Relaxed structures from a DFT study of an adlayer of Cp on Si-terminated ZrSi2(021) (axes c < a < b)

They can include metastable forms and reference structures, such as a clean host or a free molecule. Learned potentials proposed many of the starting structures, and made any amorphous part.

A slab (C15H15Si36Zr18), relaxed in rev-vdW-DF2 with the first 30 atoms held:
84
Lattice="9.9472 0 0 -3.7619 9.2084 0 0 0 27.5" pbc="T T F"
Si 2.498 0.55 6
Si 4.559 3.619 6
Si 6.621 6.689 6
Si 7.399 1.712 6.352
Si -0.487 4.781 6.352
Si 1.575 7.851 6.352
Zr 9.669 0.187 7.045
Zr 1.783 3.256 7.045
Zr 3.845 6.326 7.045
Zr 4.782 1.242 7.301
Zr 6.844 4.311 7.301
Zr -1.041 7.381 7.301
Si -0.833 2.787 7.993
Si 1.229 5.856 7.993
Si 3.291 8.926 7.993
Si 2.007 0.879 8.345
Si 4.068 3.949 8.345
Si 6.13 7.018 8.345
Si 5.917 2.707 9.291
Si -1.969 5.777 9.291
Si 0.093 8.846 9.291
Si 8.756 0.8 9.642
Si 0.871 3.869 9.642
Si 2.932 6.939 9.642
Zr 3.141 2.345 10.335
Zr 5.202 5.414 10.335
Zr -2.683 8.484 10.335
Zr 6.14 0.33 10.591
Zr 8.202 3.4 10.591
Zr 0.316 6.469 10.591
Si 0.512 1.89 11.275
Si 2.563 4.952 11.25
Si 4.624 8.029 11.302
Si 5.416 3.033 11.649
Si -2.441 6.09 11.639
Si -0.386 9.173 11.645
Si 7.264 1.797 12.565
Si -0.622 4.869 12.567
Si 1.451 7.948 12.571
Si 2.29 2.939 13.026
Si 4.317 6.037 12.994
Si -3.584 9.036 13.106
Zr 4.615 1.381 13.639
Zr 6.649 4.418 13.576
Zr -1.219 7.494 13.611
Zr -0.379 2.509 13.805
Zr 1.665 5.537 13.84
Zr 3.715 8.649 13.938
Si 1.948 0.933 14.42
Si 3.954 4.101 14.42
Si 6.04 6.953 14.488
Si 7.062 2.03 14.895
Si 1.157 8.088 14.884
Si -0.789 4.949 15.038
H 9.158 0.206 16.321
C 1.769 1.186 16.425
C 5.474 7.128 16.407
H 2.99 3.095 16.478
C 4.856 8.482 16.458
H 0.788 1.628 16.648
C 2.953 2.028 16.688
C 4.417 6.239 16.936
C 3.559 8.36 16.919
C -1.15 5.115 17.047
H 6.419 7.005 16.953
C -1.647 9.098 17.034
H 6.546 4.814 17.096
H 4.523 5.165 17.069
H -2.313 8.248 17.09
H 2.877 9.188 17.099
H -1.065 6.202 17.187
C 3.307 6.972 17.235
C 3.922 1.266 17.299
C 7.529 4.447 17.369
C -0.364 9.153 17.52
H 4.91 1.619 17.593
C -0.113 4.249 17.64
H 0.956 4.456 17.614
H 2.367 6.583 17.626
C 7.799 3.261 18
H 0.17 8.334 18.003
C -0.718 3.137 18.17
H 7.065 2.527 18.329
H -0.214 2.302 18.656

A slab (C20H20Si36Zr18), relaxed in rev-vdW-DF2 with the first 30 atoms held:
94
Lattice="9.9472 0 0 -3.7619 9.2084 0 0 0 27.5" pbc="T T F"
Si 2.498 0.55 6
Si 4.559 3.619 6
Si 6.621 6.689 6
Si 7.399 1.712 6.352
Si -0.487 4.781 6.352
Si 1.575 7.851 6.352
Zr 9.669 0.187 7.045
Zr 1.783 3.256 7.045
Zr 3.845 6.326 7.045
Zr 4.782 1.242 7.301
Zr 6.844 4.311 7.301
Zr -1.041 7.381 7.301
Si -0.833 2.787 7.993
Si 1.229 5.856 7.993
Si 3.291 8.926 7.993
Si 2.007 0.879 8.345
Si 4.068 3.949 8.345
Si 6.13 7.018 8.345
Si 5.917 2.707 9.291
Si -1.969 5.777 9.291
Si 0.093 8.846 9.291
Si 8.756 0.8 9.642
Si 0.871 3.869 9.642
Si 2.932 6.939 9.642
Zr 3.141 2.345 10.335
Zr 5.202 5.414 10.335
Zr -2.683 8.484 10.335
Zr 6.14 0.33 10.591
Zr 8.202 3.4 10.591
Zr 0.316 6.469 10.591
Si 0.492 1.885 11.257
Si 2.572 4.962 11.255
Si 4.627 8.014 11.259
Si -0.387 9.158 11.641
Si 5.469 3.02 11.654
Si -2.432 6.079 11.662
Si 7.271 1.78 12.577
Si -0.601 4.876 12.593
Si 1.45 7.937 12.563
Si 2.213 2.922 12.997
Si 4.339 6.006 12.965
Si -3.58 9.128 12.979
Zr 4.59 1.347 13.602
Zr -1.229 7.522 13.63
Zr 6.695 4.411 13.686
Zr 1.697 5.567 13.816
Zr 3.744 8.617 13.806
Zr -0.416 2.508 13.864
Si 4.003 3.974 14.283
Si 6.065 7.045 14.418
Si 1.873 0.953 14.451
Si 1.227 8.094 14.902
Si 7.064 1.873 15.073
Si -0.705 5.044 15.086
H 0.179 2.505 15.924
C 5.62 5.194 15.91
C 0.904 1.633 16.075
C 4.265 4.612 16.134
H 6.5 4.557 16.128
C 5.581 6.615 16.336
H 5.617 9.163 16.432
H -1.699 7.737 16.618
H 4.309 3.666 16.695
C 3.476 5.697 16.747
C 0.263 0.527 16.829
H 2.545 3.019 16.812
C 4.223 6.818 16.877
H 6.423 7.012 16.914
C 1.93 2.153 17.023
C -1.05 5.58 17.016
H 7.188 0.5 17.069
C 6.809 1.532 17.079
H 2.436 5.591 17.057
C -1.03 7.051 17.138
H 4.577 1.108 17.155
H -2.015 5.088 17.211
H 3.878 7.75 17.329
C 5.417 1.678 17.547
C 7.58 2.481 17.897
H 8.662 2.581 17.858
C 0.029 5.13 17.923
C 0.864 0.402 18.046
C -0.019 7.42 17.985
H 0.286 4.09 18.116
C 1.9 1.407 18.164
H 0.258 8.438 18.254
C 5.379 2.655 18.506
C 0.624 6.226 18.484
C 6.719 3.164 18.713
H -3.142 8.874 18.811
H 2.547 1.534 19.032
H 4.491 3.023 19.021
H 1.449 6.211 19.197
H 6.991 3.952 19.416

A slab (C20H20Si36Zr18), relaxed in rev-vdW-DF2 with the first 30 atoms held:
94
Lattice="9.9472 0 0 -3.7619 9.2084 0 0 0 27.5" pbc="T T F"
Si 2.498 0.55 6
Si 4.559 3.619 6
Si 6.621 6.689 6
Si 7.399 1.712 6.352
Si -0.487 4.781 6.352
Si 1.575 7.851 6.352
Zr 9.669 0.187 7.045
Zr 1.783 3.256 7.045
Zr 3.845 6.326 7.045
Zr 4.782 1.242 7.301
Zr 6.844 4.311 7.301
Zr -1.041 7.381 7.301
Si -0.833 2.787 7.993
Si 1.229 5.856 7.993
Si 3.291 8.926 7.993
Si 2.007 0.879 8.345
Si 4.068 3.949 8.345
Si 6.13 7.018 8.345
Si 5.917 2.707 9.291
Si -1.969 5.777 9.291
Si 0.093 8.846 9.291
Si 8.756 0.8 9.642
Si 0.871 3.869 9.642
Si 2.932 6.939 9.642
Zr 3.141 2.345 10.335
Zr 5.202 5.414 10.335
Zr -2.683 8.484 10.335
Zr 6.14 0.33 10.591
Zr 8.202 3.4 10.591
Zr 0.316 6.469 10.591
Si 0.5 1.895 11.284
Si 2.575 4.959 11.26
Si 4.623 8.021 11.266
Si -0.369 9.158 11.629
Si 5.442 3.037 11.65
Si -2.425 6.075 11.652
Si 7.28 1.795 12.596
Si -0.567 4.86 12.562
Si 1.453 7.921 12.566
Si 2.292 2.952 13.017
Si 4.344 5.965 13.008
Si -3.569 9.055 13.087
Zr 4.615 1.364 13.567
Zr 6.675 4.43 13.616
Zr -1.206 7.497 13.607
Zr 3.731 8.604 13.842
Zr -0.386 2.51 13.885
Zr 1.703 5.531 13.867
Si 1.968 0.949 14.36
Si 3.974 3.997 14.447
Si 6.018 7.03 14.49
Si 1.176 8.092 14.893
Si -0.823 5.048 14.991
Si 7.107 1.894 15.058
H 3.792 7.542 15.832
C 4.88 7.372 16.122
C 1.716 1.06 16.301
H 1.357 0.021 16.459
H 5.232 2.434 16.574
H 1.882 4.789 16.628
H -0.289 2.124 16.715
H 4.574 5.166 16.654
H 9.143 0.269 16.75
H 3.887 0.702 16.823
C 0.784 2.045 16.917
C 6.28 2.249 16.857
C -0.322 5.309 16.935
C 2.989 1.28 17.02
C 1.137 5.517 16.957
C 4.919 6.145 16.979
C 5.383 8.432 17.022
H 6.9 4.412 17.157
H -0.705 4.338 17.279
C 6.935 3.391 17.529
H 6.181 0.09 17.565
C -0.884 6.493 17.584
C 1.393 6.728 17.562
H -1.948 6.662 17.745
C 6.527 1.103 17.757
H 2.387 7.133 17.754
C 1.445 2.701 17.919
C 2.816 2.248 17.966
C 0.142 7.33 17.952
C 5.438 6.474 18.196
C 5.725 7.893 18.226
H 0.035 8.285 18.463
H 1.016 3.44 18.593
H 3.576 2.608 18.661
C 7.54 2.945 18.671
C 7.289 1.524 18.809
H 5.616 5.776 19.014
H 6.133 8.44 19.076
H 8.116 3.551 19.372
H 7.666 0.896 19.616

A slab (C20H20Si36Zr18), relaxed in rev-vdW-DF2 with the first 30 atoms held:
94
Lattice="9.9472 0 0 -3.7619 9.2084 0 0 0 27.5" pbc="T T F"
Si 2.498 0.55 6
Si 4.559 3.619 6
Si 6.621 6.689 6
Si 7.399 1.712 6.352
Si -0.487 4.781 6.352
Si 1.575 7.851 6.352
Zr 9.669 0.187 7.045
Zr 1.783 3.256 7.045
Zr 3.845 6.326 7.045
Zr 4.782 1.242 7.301
Zr 6.844 4.311 7.301
Zr -1.041 7.381 7.301
Si -0.833 2.787 7.993
Si 1.229 5.856 7.993
Si 3.291 8.926 7.993
Si 2.007 0.879 8.345
Si 4.068 3.949 8.345
Si 6.13 7.018 8.345
Si 5.917 2.707 9.291
Si -1.969 5.777 9.291
Si 0.093 8.846 9.291
Si 8.756 0.8 9.642
Si 0.871 3.869 9.642
Si 2.932 6.939 9.642
Zr 3.141 2.345 10.335
Zr 5.202 5.414 10.335
Zr -2.683 8.484 10.335
Zr 6.14 0.33 10.591
Zr 8.202 3.4 10.591
Zr 0.316 6.469 10.591
Si 0.502 1.899 11.252
Si 2.571 4.965 11.265
Si 4.627 8.021 11.257
Si -0.375 9.169 11.637
Si 5.463 3.017 11.655
Si -2.429 6.073 11.653
Si 7.271 1.78 12.59
Si -0.602 4.875 12.6
Si 1.454 7.931 12.565
Si 2.214 2.933 12.98
Si 4.331 5.993 12.971
Si -3.568 9.116 12.988
Zr 4.592 1.355 13.62
Zr -1.206 7.52 13.592
Zr 6.686 4.404 13.659
Zr 1.688 5.557 13.846
Zr 3.737 8.607 13.824
Zr -0.401 2.501 13.854
Si 6.103 7.059 14.305
Si 1.891 0.961 14.435
Si 4.023 3.973 14.376
Si 1.212 8.099 14.899
Si 7.109 1.83 15.086
Si -0.736 5.023 15.111
H -0.013 2.253 15.939
C 5.525 5.091 15.891
C 0.891 1.571 16.055
H 6.384 4.463 16.158
C 4.154 4.612 16.247
C 5.581 6.565 16.15
H 5.92 8.877 16.382
H 4.327 1.875 16.637
C 3.434 5.818 16.711
C 4.233 6.908 16.662
C 0.494 0.334 16.768
H 2.224 3.226 16.813
H 6.429 6.905 16.767
H 4.102 3.735 16.904
C 6.575 2.01 17.04
C 1.829 2.234 16.991
H 3.934 7.916 16.957
C -1.149 5.333 17.078
H 7.7 5.334 17.117
H 2.398 5.811 17.058
C 5.198 1.498 17.17
H 6.714 3.084 17.239
H -0.788 7.574 17.192
C -0.528 6.584 17.564
H -0.761 3.215 17.831
C 7.367 1.142 17.938
C -0.512 4.271 17.89
C 1.167 0.263 17.954
C 5.198 0.413 18.001
H 8.43 1.253 18.136
C 1.99 1.446 18.094
H 0.567 9.02 18.254
C 6.54 0.204 18.492
C 0.406 6.273 18.512
C 0.417 4.838 18.711
H -2.666 8.667 18.687
H 2.63 1.667 18.946
H 1.054 6.974 19.037
H 3.078 8.634 19.194
H 1.068 4.305 19.404

A slab (C20H20Si36Zr18), relaxed in rev-vdW-DF2 with the first 30 atoms held:
94
Lattice="9.9472 0 0 -3.7619 9.2084 0 0 0 27.5" pbc="T T F"
Si 2.498 0.55 6
Si 4.559 3.619 6
Si 6.621 6.689 6
Si 7.399 1.712 6.352
Si -0.487 4.781 6.352
Si 1.575 7.851 6.352
Zr 9.669 0.187 7.045
Zr 1.783 3.256 7.045
Zr 3.845 6.326 7.045
Zr 4.782 1.242 7.301
Zr 6.844 4.311 7.301
Zr -1.041 7.381 7.301
Si -0.833 2.787 7.993
Si 1.229 5.856 7.993
Si 3.291 8.926 7.993
Si 2.007 0.879 8.345
Si 4.068 3.949 8.345
Si 6.13 7.018 8.345
Si 5.917 2.707 9.291
Si -1.969 5.777 9.291
Si 0.093 8.846 9.291
Si 8.756 0.8 9.642
Si 0.871 3.869 9.642
Si 2.932 6.939 9.642
Zr 3.141 2.345 10.335
Zr 5.202 5.414 10.335
Zr -2.683 8.484 10.335
Zr 6.14 0.33 10.591
Zr 8.202 3.4 10.591
Zr 0.316 6.469 10.591
Si 0.508 1.895 11.231
Si 4.626 8.02 11.227
Si 2.566 4.959 11.258
Si 5.452 3.009 11.688
Si -2.431 6.085 11.656
Si -0.362 9.162 11.66
Si 7.308 1.767 12.546
Si -0.601 4.857 12.592
Si 1.472 7.926 12.578
Si -3.545 9.061 12.859
Si 4.368 5.998 13.036
Si 2.272 2.901 13.051
Zr -1.211 7.499 13.593
Zr 4.613 1.329 13.699
Zr 6.697 4.42 13.654
Zr -0.361 2.447 13.806
Zr 1.706 5.542 13.847
Zr 3.787 8.609 13.803
Si 1.814 0.855 14.435
Si 4.007 3.992 14.441
Si 6.092 7.187 14.422
Si 7.038 1.949 14.913
Si 1.3 8.004 15.032
Si -0.726 4.968 15.061
C 8.82 0.731 15.651
C 0.354 1.225 15.898
C 5.185 8.381 15.892
H 2.402 5.483 15.963
C 3.204 4.687 16.118
H 0.334 2.278 16.246
H 4.217 7.965 16.239
H 8.312 1.067 16.58
H 4.93 6.101 16.594
H 3.645 1.21 16.715
H 1.848 2.982 16.737
C 4.293 5.298 16.94
H -1.652 6.359 16.927
C 0.786 0.277 16.97
C 2.686 3.611 16.999
H 6.684 4.219 17.016
C -1.28 5.326 16.989
C 0.86 8.388 16.998
C 6.227 8.358 16.965
C 4.474 0.632 17.115
H -0.024 7.756 17.143
C 7.701 4.288 17.392
H 1.637 0.475 17.623
H 6.373 7.5 17.623
C 2.092 8.073 17.738
C 5.567 1.137 17.777
C -0.081 5.051 17.805
H 0.83 5.643 17.793
H 2.494 7.074 17.901
H 5.752 2.19 17.978
C 4.38 4.643 18.131
C 6.42 0.041 18.165
C 3.378 3.601 18.171
C 8.309 3.441 18.281
C -0.295 3.914 18.533
H 7.362 0.128 18.71
H 7.867 2.558 18.74
H 5.109 4.846 18.916
H 3.226 2.909 18.999
H 0.427 3.435 19.194
